Relaxed point defects in W2GaB2 (Pmmn)

Each is one defect in a periodic cell, named by the atoms that it adds and removes. Nearby atoms may have rearranged, and its site needn't be the most stable one. Unless it was free, the lattice is the bulk crystal's, which may come from another functional.

One Ga vacancy (B36Ga17W36), relaxed in r2SCAN:
89
Lattice="0 -9.4062 0 -9.5589 0 0 0 0 -11.098" pbc="T T T"
W -8.762 -8.635 -10.251
W -8.762 -5.474 -10.251
W -5.572 -8.627 -10.237
W -2.394 -8.627 -10.237
W -5.572 -5.482 -10.237
W -2.394 -5.482 -10.237
W -8.762 -2.352 -10.228
W -5.572 -2.352 -10.225
W -2.394 -2.352 -10.225
B -7.153 -7.055 -9.528
B -3.983 -7.055 -9.496
B -0.813 -7.055 -9.528
B -7.166 -3.92 -9.488
B -3.983 -3.916 -9.474
B -0.799 -3.92 -9.488
B -7.166 -0.783 -9.488
B -3.983 -0.787 -9.474
B -0.799 -0.783 -9.488
B -7.163 -8.624 -8.524
B -3.983 -8.623 -8.519
B -0.802 -8.624 -8.524
B -7.163 -5.485 -8.524
B -3.983 -5.486 -8.519
B -0.802 -5.485 -8.524
B -7.17 -2.352 -8.513
B -3.983 -2.352 -8.504
B -0.796 -2.352 -8.513
W -8.762 -7.055 -7.88
W -5.575 -7.055 -7.792
W -2.391 -7.055 -7.792
W -8.762 -3.931 -7.784
W -5.585 -3.934 -7.763
W -2.38 -3.934 -7.763
W -8.762 -0.772 -7.784
W -5.585 -0.769 -7.763
W -2.38 -0.769 -7.763
Ga -3.983 -8.603 -6.203
Ga -3.983 -5.507 -6.203
Ga -7.193 -2.352 -6.201
Ga -3.983 -2.352 -6.194
Ga -0.773 -2.352 -6.201
Ga -7.326 -8.459 -6.131
Ga -0.64 -8.459 -6.131
Ga -7.326 -5.651 -6.131
Ga -0.64 -5.651 -6.131
Ga -5.604 -7.055 -4.872
Ga -2.362 -7.055 -4.872
Ga -8.762 -3.96 -4.878
Ga -5.606 -3.949 -4.92
Ga -2.36 -3.949 -4.92
Ga -5.606 -0.754 -4.92
Ga -2.36 -0.754 -4.92
Ga -8.762 -0.743 -4.878
W -7.167 -8.621 -3.301
W -3.983 -8.624 -3.326
W -0.799 -8.621 -3.301
W -7.167 -5.488 -3.301
W -3.983 -5.485 -3.326
W -0.799 -5.488 -3.301
W -7.169 -2.352 -3.336
W -3.983 -2.352 -3.338
W -0.797 -2.352 -3.336
B -8.762 -7.055 -2.701
B -5.576 -7.055 -2.573
B -2.389 -7.055 -2.573
B -8.762 -3.922 -2.571
B -5.576 -3.918 -2.587
B -2.39 -3.918 -2.587
B -8.762 -0.782 -2.571
B -5.576 -0.785 -2.587
B -2.39 -0.785 -2.587
B -8.762 -8.611 -1.624
B -5.577 -8.626 -1.609
B -2.388 -8.626 -1.609
B -8.762 -5.498 -1.624
B -5.577 -5.483 -1.609
B -2.388 -5.483 -1.609
B -8.762 -2.352 -1.614
B -5.574 -2.352 -1.617
B -2.392 -2.352 -1.617
W -7.176 -7.055 -0.88
W -3.983 -7.055 -0.867
W -0.79 -7.055 -0.88
W -7.166 -3.912 -0.867
W -3.983 -3.916 -0.871
W -0.799 -3.912 -0.867
W -7.166 -0.791 -0.867
W -3.983 -0.787 -0.871
W -0.799 -0.791 -0.867
